Relaxed structures: Fm-3m CaTe(100) on P-4m2 HgCdTe2(001) [zincblende (100)]

2 cells of CaTe(100) on 2 of HgCdTe2(001), with [010] along [110]; the film is strained by +2.5% and +2.5% in the plane and −0.7% along its normal. The learned potential PET-MAD placed the film on the substrate, for up to three pairs of terminations. DFT then relaxed up to 6 Å on each side of the interface, with the rest of the substrate held and the rest of the film rigid, and the same atoms of each slab alone.

The strained slab of Fm-3m CaTe(100) alone (12 Ca and 12 Te atoms), relaxed in r2SCAN+rVV10:
24
Lattice="4.6089 4.6089 0 -4.6089 4.6089 0 0 0 30.24" pbc="T T F"
Te 0.008 2.28 7.188
Te 0.008 6.888 7.187
Ca -2.296 4.584 7.343
Ca 2.314 4.584 7.343
Ca 0.009 2.284 10.358
Te -2.3 4.587 10.409
Te 2.309 4.586 10.409
Ca 0.008 6.891 10.357
Te 0.005 2.282 13.54
Ca -2.3 4.586 13.54
Ca 2.309 4.586 13.54
Te 0.005 6.891 13.54
Ca 0.005 2.282 16.698
Te -2.3 4.586 16.698
Te 2.309 4.586 16.698
Ca 0.005 6.891 16.698
Te 0.008 2.284 19.831
Te 0.008 6.893 19.831
Ca -2.29 4.591 19.879
Ca 2.319 4.591 19.879
Ca 0.006 2.276 22.901
Ca 0.006 6.885 22.901
Te -2.302 4.578 23.054
Te 2.307 4.578 23.054
